Relaxed structures from a DFT study of interstitial H in amorphous In-Ga-Zn oxide (In:Ga:Zn = 1:1:2)

They can include metastable forms and reference structures, such as a clean host or a free molecule. Learned potentials proposed many of the starting structures, and made any amorphous part.

A periodic cell (Ga18HIn18O90Zn36, charge +1), relaxed in r2SCAN:
163
Lattice="12.7268 0 0 0 12.7268 0 0 0 12.7268" pbc="T T T"
O 5.287 10.045 0.039
In 4.507 2.434 0.426
Zn 10.744 9.94 0.544
O 4.437 0.306 0.598
Ga 10.607 2.401 0.703
Ga 2.115 4.934 0.84
O 11.193 0.475 0.927
Zn 7.828 0.983 0.901
In 5.675 5.807 0.935
O 3.531 6.151 0.872
O 7.851 5.011 1.03
O 12.192 8.646 1.018
Zn 0.56 0.283 1.066
Ga 9.648 5.536 1.088
Zn 8.11 10.914 1.226
O 1.237 11.275 1.198
O 10.911 4.173 1.291
O 0.618 2.112 1.546
Zn 2.614 7.774 1.596
O 6.405 2 1.747
In 5.379 9.633 2.172
O 6.215 11.476 2.335
O 8.724 12.493 2.288
Zn 7.147 3.679 2.437
O 5.851 7.638 2.354
O 10.898 10.785 2.408
O 3.831 2.428 2.546
O 1.562 4.522 2.524
O 9.423 6.602 2.545
Ga 10.586 12.681 2.639
In 4.97 0.541 2.692
O 8.24 9.42 2.663
Ga 2.206 11.157 2.699
O 10.533 2.048 2.776
In 12.347 3.677 2.796
Zn 7.787 7.532 2.85
O 3.384 9.724 2.755
O 5.658 4.915 2.865
Zn 12.621 8.84 2.884
Zn 1.977 2.045 2.98
O 1.535 7.623 3.192
O 2.839 0.021 3.337
Ga 9.852 9.779 3.537
O 12.059 5.479 3.911
Ga 10.616 6.634 3.903
O 0.98 10.368 3.947
O 8.22 3.825 4.013
Zn 1.578 5.777 4.025
O 11.045 8.42 3.954
In 4.366 3.685 4.12
In 7.445 11.876 4.096
O 11.653 0.011 4.248
Ga 9.418 2.497 4.153
In 5.211 6.669 4.245
O 0.688 2.658 4.428
O 5.732 0.435 4.619
O 3.524 5.538 4.562
In 2.47 8.887 4.608
O 8.409 0.987 4.672
O 7.218 7.005 4.791
O 6.414 10.232 5.024
O 9.067 10.623 5.005
Ga 12.643 11.443 5.086
O 4.381 8.379 5.171
Zn 3.057 0.247 5.299
Zn 12.073 1.628 5.366
Zn 7.992 5.199 5.376
O 9.874 5.93 5.407
Zn 6.777 1.9 5.462
O 3.304 2.158 5.544
Zn 7.657 8.843 5.456
O 5.788 3.537 5.643
O 10.4 2.587 5.746
Zn 11.893 5.332 5.921
O 3.472 11.04 5.856
O 1.175 5.271 5.973
Ga 4.986 9.892 6.063
O 11.8 10.14 6.064
O 1.102 12.477 6.12
Zn 9.341 0.879 6.358
In 1.735 3.314 6.351
O 1.641 8.372 6.404
H 2.905 10.944 6.635
O 11.689 7.269 7.018
O 8.763 8.658 7.023
Ga 12.689 8.81 6.966
In 9.929 10.441 7.006
Zn 4.694 2.766 7.061
Zn 2.102 6.573 7.084
Zn 9.618 6.815 7.082
O 10.506 12.408 7.133
O 7.934 1.917 7.193
O 0.282 2.146 7.401
Zn 9.594 3.526 7.435
O 8.331 5.053 7.38
O 11.422 4.64 7.665
O 3.931 6.582 7.68
Ga 0.799 0.423 7.807
O 5.255 9.654 7.834
O 5.308 1.158 8.008
O 3.165 3.631 7.955
Ga 7.1 1.076 8.585
Ga 11.816 6.287 8.649
Zn 5.005 7.882 8.63
O 0.214 9.584 8.609
Ga 3.979 5.117 8.722
Zn 10.566 0.408 8.842
O 2.308 0.057 8.88
O 5.693 4.402 8.946
Ga 7.306 5.329 8.912
O 1.004 6.577 8.865
O 7.485 12.029 8.935
O 10.226 2.383 8.992
O 6.824 7.116 8.959
O 9.981 6.981 9.122
In 8.442 8.432 9.141
Zn 6.023 10.799 9.114
In 12.068 3.291 9.241
O 9.835 10.092 9.234
O 12.486 12.622 9.281
In 4.162 0.552 9.569
In 1.617 8.478 9.683
O 3.68 8.339 10.108
Zn 11.562 9.659 10.058
O 7.235 1.959 10.185
O 11.761 5.226 10.213
O 1.064 3.352 10.342
O 7.16 9.636 10.318
Ga 1.292 12.136 10.325
O 8.283 4.709 10.415
O 3.219 5.373 10.416
Zn 5.833 3.235 10.467
O 9.748 0.191 10.579
Zn 1.057 5.429 10.599
O 4.816 11.59 10.602
Zn 9.111 2.132 10.651
Zn 2.933 3.447 10.693
Zn 9.911 5.725 10.702
O 1.94 10.513 10.785
In 8.51 11.268 10.782
O 4.267 2.095 10.89
O 12.704 8.289 11.032
Zn 3.724 9.853 11.434
In 11.534 0.171 11.592
Zn 3.747 6.917 11.606
Zn 6.396 8.691 11.737
O 11.815 10.823 11.703
O 0.962 0.5 11.772
O 11.519 2.331 11.753
O 5.692 7.038 12.025
Zn 7.706 3.97 12.136
Zn 0.766 2.542 12.178
O 5.713 3.973 12.356
O 10.23 6.527 12.412
Ga 5.507 11.896 12.367
O 7.295 12.244 12.383
O 0.898 5.799 12.501
Zn 12.109 7.015 12.48
In 0.82 9.736 12.496
O 9.029 10.088 12.48
O 8.874 2.377 12.667
O 2.62 3.369 12.699
O 2.629 8.633 12.65

A periodic cell (Ga18HIn18O90Zn36, charge +1), relaxed in HSE06:
163
Lattice="12.7268 0 0 0 12.7268 0 0 0 12.7268" pbc="T T T"
O 2.618 8.718 0.005
In 4.5 2.468 0.397
O 4.478 0.349 0.53
Zn 10.706 9.883 0.493
Ga 10.606 2.387 0.725
Ga 2.123 4.916 0.82
O 3.546 6.131 0.827
O 11.198 0.438 0.918
Zn 7.842 0.966 0.865
In 5.689 5.807 0.942
O 7.871 4.989 1.031
O 12.198 8.643 1.008
Zn 0.536 0.281 1.083
Ga 9.666 5.519 1.103
Zn 8.094 10.872 1.216
O 10.923 4.156 1.327
O 1.225 11.287 1.277
O 0.661 2.1 1.589
Zn 2.548 7.694 1.557
O 6.44 2.007 1.716
In 5.274 9.649 2.087
O 10.826 10.713 2.339
O 8.686 12.454 2.264
Zn 7.177 3.685 2.443
O 5.805 7.682 2.354
O 6.166 11.449 2.405
O 3.875 2.471 2.522
O 1.557 4.566 2.505
In 5.029 0.574 2.583
O 9.394 6.575 2.558
Ga 10.546 12.605 2.581
O 10.508 2.005 2.732
O 8.195 9.406 2.666
In 12.395 3.66 2.796
Zn 7.757 7.527 2.847
O 3.369 9.795 2.826
Ga 2.2 11.221 2.783
O 5.705 4.953 2.861
Zn 12.604 8.838 2.875
Zn 2.034 1.971 3.039
O 1.521 7.627 3.181
O 2.935 0.065 3.349
Ga 9.826 9.727 3.512
O 12.037 5.443 3.927
Ga 10.597 6.598 3.909
O 11.03 8.382 3.924
Zn 1.571 5.778 4.03
O 0.978 10.388 4.007
Ga 9.46 2.421 4.149
O 8.193 3.701 4.077
In 4.388 3.75 4.095
In 7.439 11.836 4.104
In 5.198 6.752 4.244
O 11.56 12.629 4.167
O 0.702 2.642 4.432
O 3.546 5.606 4.509
O 5.687 0.538 4.583
In 2.448 8.872 4.589
O 8.384 0.927 4.659
O 7.188 7.031 4.792
O 9.06 10.555 4.985
Ga 12.542 11.395 5.104
Zn 3.787 0.391 5.209
O 4.376 8.482 5.171
Zn 12.15 1.467 5.29
O 6.455 10.365 5.261
Zn 6.856 2.014 5.405
Zn 7.946 5.166 5.38
O 9.829 5.902 5.395
O 3.377 2.279 5.486
Zn 7.627 8.864 5.474
O 5.831 3.63 5.616
O 10.463 2.463 5.722
Zn 11.907 5.298 5.924
O 1.199 5.239 5.966
O 3.565 11.27 5.954
Ga 4.941 9.961 6.13
O 11.751 10.069 6.08
O 0.693 12.653 6.134
Zn 9.336 0.836 6.337
In 1.757 3.285 6.351
O 1.615 8.338 6.364
H 2.985 11.272 6.723
O 11.683 7.233 7.016
O 8.74 8.621 7.041
Ga 12.684 8.772 6.973
In 9.894 10.378 7.009
Zn 4.774 2.896 7.075
Zn 2.082 6.562 7.093
Zn 9.605 6.773 7.078
O 7.958 1.928 7.175
O 10.391 12.328 7.184
Zn 9.602 3.48 7.432
O 8.329 5.025 7.386
O 0.401 2.251 7.578
O 11.39 4.627 7.659
O 3.916 6.59 7.688
Ga 0.748 0.477 7.854
O 3.187 3.644 7.948
O 5.155 9.668 7.893
O 5.309 1.192 7.956
Ga 7.1 1.081 8.552
Ga 11.798 6.267 8.644
Zn 4.988 7.885 8.645
O 0.222 9.545 8.609
Ga 3.981 5.126 8.721
O 2.292 0.02 8.851
Zn 10.549 0.378 8.855
O 5.695 4.394 8.911
Ga 7.311 5.322 8.909
O 0.987 6.574 8.875
O 7.47 12.043 8.934
O 10.255 2.355 9.007
O 6.813 7.101 8.968
O 9.971 6.968 9.124
In 8.433 8.404 9.143
Zn 6.016 10.809 9.109
In 12.083 3.297 9.231
O 9.823 10.05 9.25
O 12.472 12.628 9.33
In 4.139 0.589 9.495
In 1.6 8.461 9.716
O 7.243 1.971 10.145
Zn 11.57 9.655 10.058
O 11.749 5.212 10.2
O 3.647 8.304 10.152
O 7.154 9.627 10.288
Ga 1.299 12.127 10.326
Zn 5.835 3.232 10.444
O 1.038 3.372 10.391
O 8.268 4.722 10.424
O 3.24 5.356 10.41
O 4.795 11.645 10.546
O 9.746 0.155 10.603
Zn 9.114 2.095 10.648
Zn 1.038 5.424 10.61
Zn 2.909 3.436 10.666
Zn 9.908 5.724 10.708
O 4.26 2.103 10.837
O 1.926 10.507 10.798
In 8.512 11.238 10.761
O 12.714 8.305 11.055
Zn 3.698 9.833 11.45
In 11.541 0.164 11.59
Zn 3.822 6.866 11.583
O 11.8 10.814 11.715
O 0.967 0.473 11.781
O 11.529 2.304 11.798
Zn 6.472 8.719 11.776
Zn 7.712 3.959 12.138
O 5.74 7.071 12.074
Zn 0.769 2.513 12.196
O 5.716 3.98 12.339
Ga 5.506 11.932 12.272
O 10.247 6.5 12.427
O 7.297 12.217 12.365
O 0.928 5.83 12.504
Zn 12.12 7.025 12.488
In 0.813 9.778 12.534
O 8.963 10.013 12.451
O 8.886 2.368 12.654
O 2.623 3.36 12.685
O 5.286 10.086 12.721

A periodic cell (Ga18HIn18O90Zn36, charge +1), relaxed in r2SCAN:
163
Lattice="12.7268 0 0 0 12.7268 0 0 0 12.7268" pbc="T T T"
O 2.628 3.397 0.011
O 5.261 10.046 0.087
In 4.501 2.427 0.431
Zn 10.733 9.936 0.533
O 4.41 0.314 0.604
Ga 10.615 2.408 0.717
O 11.205 0.488 0.928
Zn 7.79 0.998 0.885
Ga 2.129 4.979 0.871
In 5.683 5.84 0.895
O 3.547 6.188 0.926
O 7.871 4.993 1.04
O 12.175 8.639 1.016
Zn 0.569 0.262 1.055
Ga 9.677 5.511 1.096
O 1.241 11.246 1.149
Zn 8.104 10.934 1.177
O 10.965 4.174 1.296
O 0.638 2.091 1.575
Zn 2.713 7.875 1.655
O 6.37 2.016 1.751
O 6.239 11.539 2.243
O 5.88 7.648 2.331
O 8.712 12.514 2.251
Zn 7.161 3.678 2.433
In 5.467 9.671 2.364
O 10.858 10.791 2.389
O 3.778 2.377 2.57
O 1.617 4.553 2.567
O 9.423 6.525 2.585
O 8.242 9.406 2.588
Ga 10.559 12.687 2.616
In 4.928 0.518 2.717
O 3.397 9.677 2.692
Ga 2.196 11.095 2.657
O 10.505 2.073 2.768
In 12.416 3.673 2.809
O 5.691 4.952 2.833
Zn 7.814 7.518 2.809
Zn 12.652 8.807 2.882
Zn 1.944 1.854 3.058
O 1.57 7.685 3.234
O 2.785 12.695 3.32
Ga 9.828 9.765 3.507
In 4.274 3.832 3.906
O 12.095 5.48 3.922
Ga 10.654 6.629 3.906
O 11.034 8.417 3.918
O 0.914 10.381 3.902
Zn 1.565 5.857 4.043
In 7.455 11.87 4.04
O 8.084 3.716 4.13
O 11.574 0.002 4.228
Ga 9.412 2.477 4.171
In 5.227 6.724 4.222
O 0.712 2.622 4.463
O 5.767 0.361 4.598
O 3.525 5.6 4.557
O 8.427 0.953 4.676
In 2.482 9.002 4.706
O 6.311 10.1 4.708
O 7.25 6.996 4.76
O 8.995 10.575 4.987
Ga 12.531 11.395 5.04
O 4.369 8.291 5.228
Zn 8.069 5.251 5.323
Zn 12.083 1.574 5.378
Zn 6.754 1.874 5.406
O 9.92 5.911 5.415
Zn 7.612 8.857 5.432
Zn 2.828 12.546 5.369
O 5.394 3.226 5.56
O 3.375 10.78 5.63
O 3.073 1.728 5.66
H 4.028 1.929 5.705
O 10.413 2.576 5.751
Zn 11.917 5.3 5.943
O 1.191 5.204 5.977
Ga 4.944 9.924 5.955
O 11.716 10.099 6.045
O 0.888 12.499 6.106
Zn 9.304 0.906 6.389
In 1.758 3.264 6.413
O 1.524 8.259 6.351
O 11.647 7.247 7.043
O 8.712 8.65 7.004
Ga 12.637 8.796 6.958
In 9.87 10.435 7.01
Zn 2.076 6.547 7.066
Zn 9.611 6.834 7.073
O 10.445 12.398 7.139
O 7.87 1.958 7.167
Zn 5.001 3.071 7.422
Zn 9.611 3.543 7.434
O 8.3 5.037 7.351
O 0.294 2.15 7.473
O 11.415 4.625 7.687
O 3.896 6.618 7.693
O 5.467 9.672 7.688
Ga 0.766 0.401 7.828
O 3.189 3.683 7.947
O 5.315 1.241 8.069
Zn 4.995 7.964 8.54
Ga 7.109 1.086 8.596
O 0.174 9.575 8.595
Ga 11.792 6.277 8.668
Zn 10.55 0.394 8.847
Ga 3.903 5.202 8.781
O 2.277 0.077 8.9
O 5.656 4.389 8.889
Ga 7.302 5.348 8.892
O 0.989 6.555 8.881
O 6.779 7.109 8.919
O 7.481 12.041 8.919
O 10.212 2.374 8.991
O 9.93 6.978 9.122
In 8.385 8.432 9.129
Zn 5.996 10.809 9.102
O 9.801 10.078 9.225
In 12.057 3.281 9.28
O 12.457 12.598 9.303
In 4.137 0.561 9.572
In 1.609 8.49 9.644
O 3.682 8.396 10.046
Zn 11.537 9.652 10.05
O 7.258 2.007 10.175
O 11.721 5.225 10.233
O 7.121 9.639 10.313
Ga 1.278 12.133 10.34
O 1.06 3.383 10.377
O 8.235 4.749 10.415
Zn 5.835 3.246 10.486
O 3.216 5.409 10.478
O 9.737 0.186 10.587
Zn 1.017 5.45 10.63
O 4.809 11.598 10.601
Zn 9.129 2.122 10.671
Zn 2.924 3.477 10.746
Zn 9.874 5.753 10.713
O 1.924 10.507 10.782
In 8.487 11.266 10.762
O 4.258 2.12 10.888
O 12.692 8.27 11.012
Zn 3.717 9.868 11.434
In 11.526 0.163 11.594
Zn 3.715 7.002 11.63
O 11.513 2.332 11.748
O 11.806 10.813 11.694
O 0.954 0.513 11.777
Zn 6.357 8.74 11.781
O 5.683 7.049 11.978
Zn 7.712 3.972 12.136
Zn 0.765 2.553 12.208
O 7.275 12.269 12.348
O 5.714 3.98 12.356
O 10.217 6.531 12.427
O 9.023 10.092 12.449
Ga 5.49 11.878 12.405
O 0.876 5.785 12.532
Zn 12.1 7.014 12.491
In 0.808 9.697 12.475
O 2.624 8.585 12.608
O 8.877 2.388 12.678

A periodic cell (Ga18HIn18O90Zn36, charge +1), relaxed in HSE06:
163
Lattice="12.7268 0 0 0 12.7268 0 0 0 12.7268" pbc="T T T"
O 2.634 3.377 0.019
In 4.509 2.428 0.434
Zn 10.74 9.946 0.537
O 4.438 0.318 0.598
Ga 10.594 2.389 0.763
O 11.198 0.463 0.948
Zn 7.783 0.979 0.898
Ga 2.139 4.963 0.858
In 5.683 5.829 0.881
O 3.546 6.179 0.913
O 7.878 4.997 1.024
O 12.2 8.65 1.017
Zn 0.54 0.274 1.062
Ga 9.678 5.508 1.108
O 1.234 11.264 1.147
Zn 8.099 10.904 1.205
O 10.943 4.154 1.351
O 0.621 2.108 1.582
Zn 2.657 7.844 1.641
O 6.364 2.015 1.747
In 5.351 9.646 2.125
O 5.869 7.671 2.304
O 6.2 11.459 2.287
O 8.68 12.483 2.268
Zn 7.175 3.685 2.415
O 10.851 10.785 2.383
O 3.797 2.394 2.576
O 1.619 4.571 2.555
O 9.417 6.531 2.585
O 8.258 9.408 2.622
Ga 10.527 12.668 2.627
In 4.937 0.51 2.702
O 3.362 9.692 2.665
Ga 2.176 11.115 2.656
O 10.448 2.023 2.766
In 12.437 3.707 2.804
O 5.714 4.977 2.814
Zn 7.809 7.542 2.815
Zn 12.658 8.807 2.891
Zn 1.956 1.887 3.045
O 1.58 7.692 3.25
O 2.783 12.712 3.299
Ga 9.846 9.764 3.521
In 4.331 3.849 3.89
O 12.096 5.49 3.921
Ga 10.65 6.629 3.901
O 11.044 8.409 3.915
O 0.919 10.392 3.905
Zn 1.596 5.86 4.043
O 8.084 3.712 4.12
In 7.432 11.823 4.067
Ga 9.377 2.445 4.174
In 5.226 6.772 4.196
O 11.57 12.708 4.222
O 0.701 2.642 4.449
O 3.568 5.608 4.523
O 5.748 0.35 4.568
O 8.395 0.925 4.68
In 2.498 9.024 4.7
O 7.236 7 4.752
O 6.409 10.203 4.986
O 9.06 10.588 4.988
Ga 12.537 11.397 5.049
O 4.396 8.347 5.19
Zn 12.072 1.573 5.319
Zn 8.075 5.252 5.311
Zn 2.829 12.565 5.347
Zn 6.729 1.824 5.428
O 9.917 5.919 5.406
Zn 7.615 8.833 5.479
O 5.37 3.186 5.553
O 3.358 10.795 5.628
O 3.066 1.742 5.671
H 4.013 1.978 5.672
O 10.398 2.543 5.739
Zn 11.943 5.325 5.933
O 1.222 5.196 5.969
Ga 4.926 9.961 6.005
O 11.747 10.099 6.062
O 0.879 12.524 6.099
O 1.536 8.253 6.323
Zn 9.292 0.878 6.377
In 1.764 3.264 6.409
O 11.672 7.236 7.034
O 8.752 8.637 7.019
Ga 12.661 8.784 6.952
In 9.892 10.421 6.995
Zn 2.083 6.554 7.069
Zn 9.631 6.813 7.079
O 7.873 1.94 7.176
O 10.414 12.379 7.16
Zn 5 3.076 7.425
Zn 9.608 3.523 7.428
O 8.303 5.035 7.354
O 0.327 2.169 7.49
O 11.419 4.627 7.663
O 3.899 6.606 7.705
Ga 0.774 0.414 7.821
O 5.339 9.691 7.762
O 3.19 3.686 7.943
O 5.333 1.256 8.094
Ga 7.125 1.101 8.625
Zn 4.985 7.955 8.555
O 0.187 9.545 8.594
Ga 11.802 6.27 8.658
Ga 3.902 5.19 8.787
O 2.272 0.095 8.911
Zn 10.566 0.389 8.855
O 5.661 4.399 8.891
Ga 7.309 5.357 8.896
O 0.989 6.554 8.884
O 6.8 7.122 8.928
O 10.243 2.372 8.996
O 7.479 12.062 8.966
O 9.956 6.98 9.124
In 8.418 8.43 9.121
Zn 6.013 10.825 9.095
In 12.08 3.288 9.225
O 9.809 10.074 9.221
O 12.465 12.593 9.281
In 4.124 0.581 9.555
In 1.594 8.475 9.661
Zn 11.548 9.663 10.045
O 3.647 8.371 10.065
O 7.294 2.046 10.183
O 11.727 5.204 10.205
O 7.152 9.638 10.291
Ga 1.26 12.145 10.336
O 1.039 3.364 10.385
O 8.232 4.779 10.425
Zn 5.833 3.245 10.482
O 3.21 5.388 10.477
O 9.748 0.171 10.594
Zn 1.006 5.429 10.63
O 4.796 11.632 10.577
Zn 9.17 2.113 10.695
Zn 9.893 5.752 10.712
Zn 2.905 3.461 10.759
O 1.905 10.522 10.779
In 8.498 11.259 10.773
O 4.261 2.119 10.882
O 12.701 8.281 11.024
Zn 3.687 9.876 11.396
In 11.509 0.161 11.622
Zn 3.7 6.993 11.636
Zn 6.375 8.711 11.713
O 11.808 10.819 11.693
O 0.921 0.513 11.773
O 11.475 2.315 11.796
O 5.666 7.058 11.996
Zn 7.719 3.96 12.131
Zn 0.727 2.55 12.209
Ga 5.488 11.907 12.344
O 5.715 3.973 12.362
O 10.248 6.498 12.437
O 7.271 12.253 12.352
O 0.883 5.774 12.532
Zn 12.118 7.028 12.504
In 0.808 9.72 12.476
O 9.021 10.092 12.456
O 2.613 8.603 12.62
O 8.868 2.378 12.703
O 5.253 10.058 12.722

A periodic cell (Ga18HIn18O90Zn36, charge +1), relaxed in r2SCAN:
163
Lattice="12.7268 0 0 0 12.7268 0 0 0 12.7268" pbc="T T T"
In 4.251 2.41 0.344
Zn 10.756 9.921 0.549
O 4.597 0.366 0.624
Ga 10.584 2.431 0.741
Zn 7.923 0.908 0.846
Ga 2.058 4.986 0.832
O 11.165 0.48 0.939
In 5.613 5.786 0.926
O 3.493 6.173 0.883
O 7.844 5.064 0.994
O 12.222 8.639 1.034
Zn 0.522 0.311 1.064
Ga 9.653 5.593 1.075
O 1.224 11.312 1.143
O 10.902 4.221 1.281
Zn 8.119 10.829 1.264
O 0.632 2.132 1.556
Zn 2.593 7.841 1.636
In 5.299 9.587 2.104
O 6.812 1.919 2.203
O 5.835 7.612 2.332
O 8.709 12.44 2.28
O 10.879 10.756 2.384
O 6.16 11.403 2.404
O 3.881 2.377 2.496
Zn 7.266 3.89 2.486
O 1.548 4.572 2.522
O 9.38 6.609 2.561
O 3.313 9.725 2.648
Ga 10.562 12.637 2.629
Ga 2.139 11.16 2.674
In 4.885 0.431 2.755
O 10.531 2.098 2.753
In 12.357 3.696 2.791
O 8.213 9.431 2.765
O 5.638 4.9 2.855
Zn 7.752 7.547 2.895
Zn 12.65 8.785 2.919
H 7.277 1.562 2.985
Zn 1.974 1.981 3.015
O 2.767 0.042 3.294
O 1.593 7.674 3.285
Ga 9.864 9.783 3.578
O 12.026 5.48 3.92
Ga 10.581 6.63 3.917
O 0.912 10.395 3.91
Zn 1.593 5.822 4.046
O 11.042 8.406 3.959
In 4.383 3.631 4.099
O 8.29 3.9 4.072
In 7.462 11.799 4.133
O 11.614 0.021 4.204
Ga 9.475 2.559 4.17
In 5.131 6.667 4.237
O 0.695 2.665 4.416
O 5.788 0.409 4.605
O 8.393 1.058 4.579
O 3.518 5.455 4.584
In 2.524 9.085 4.702
O 7.142 6.945 4.814
O 9.214 10.821 4.965
O 4.483 8.46 5.079
Ga 12.573 11.439 5.06
Zn 2.968 0.09 5.361
Zn 12.125 1.584 5.367
O 9.842 5.951 5.43
O 6.574 10.329 5.371
Zn 6.783 1.858 5.513
O 3.276 2.053 5.532
Zn 7.967 5.208 5.455
O 5.77 3.478 5.642
Zn 7.433 8.678 5.623
O 3.407 10.957 5.558
O 10.439 2.553 5.762
Zn 11.891 5.328 5.917
O 1.167 5.243 5.975
Ga 4.911 10.061 6.051
O 11.778 10.131 6.058
O 0.941 12.592 6.072
Zn 9.357 0.823 6.248
In 1.748 3.29 6.328
O 1.613 8.315 6.373
Ga 12.691 8.813 6.947
Zn 4.646 2.688 7.027
O 11.682 7.275 7.023
O 8.756 8.653 7.012
In 9.893 10.445 6.975
Zn 2.087 6.556 7.076
Zn 9.639 6.823 7.098
O 10.483 12.406 7.149
O 7.966 1.845 7.183
O 0.288 2.181 7.43
Zn 9.556 3.483 7.429
O 8.304 5.016 7.419
O 11.373 4.663 7.649
O 3.932 6.556 7.642
Ga 0.747 0.431 7.811
O 5.165 9.684 7.831
O 5.328 1.137 8.006
O 3.175 3.6 7.968
Ga 7.117 1.061 8.602
Ga 11.805 6.299 8.646
Zn 4.958 7.905 8.573
O 0.19 9.595 8.591
Ga 3.992 5.113 8.712
Zn 10.515 0.408 8.849
O 2.259 0.11 8.886
Ga 7.286 5.336 8.944
O 0.992 6.579 8.862
O 6.797 7.126 8.924
O 10.2 2.384 9.003
O 5.684 4.404 9.027
O 7.472 12.019 8.981
O 9.959 6.986 9.124
In 8.426 8.431 9.134
Zn 6.025 10.778 9.073
In 12.042 3.308 9.17
O 9.81 10.093 9.231
O 12.445 12.624 9.289
In 4.143 0.513 9.522
In 1.597 8.499 9.648
Zn 11.548 9.678 10.04
O 3.651 8.33 10.088
O 7.233 1.967 10.193
O 11.735 5.231 10.199
O 0.995 3.361 10.313
O 7.139 9.62 10.32
Ga 1.26 12.16 10.326
O 3.195 5.357 10.394
Zn 5.801 3.195 10.514
Zn 2.858 3.415 10.534
O 8.26 4.736 10.454
O 9.718 0.192 10.598
Zn 1.031 5.437 10.585
O 4.802 11.594 10.602
Zn 9.116 2.146 10.669
Zn 9.903 5.736 10.706
O 1.925 10.538 10.775
In 8.522 11.23 10.792
O 4.187 2.078 10.851
O 12.691 8.313 11.014
Zn 3.699 9.852 11.401
In 11.507 0.179 11.601
Zn 3.671 6.92 11.601
Zn 6.34 8.621 11.674
O 11.793 10.83 11.699
O 0.934 0.537 11.766
O 11.462 2.341 11.782
O 5.64 6.974 11.988
Zn 7.689 3.963 12.144
Zn 0.691 2.58 12.153
Ga 5.53 11.875 12.331
O 10.212 6.586 12.398
O 7.311 12.212 12.392
O 5.71 3.809 12.492
O 0.863 5.832 12.473
Zn 12.094 7.052 12.466
In 0.812 9.743 12.482
O 9.027 10.049 12.494
O 2.504 3.431 12.622
O 2.618 8.618 12.632
O 8.845 2.384 12.688
O 5.276 10.03 12.724
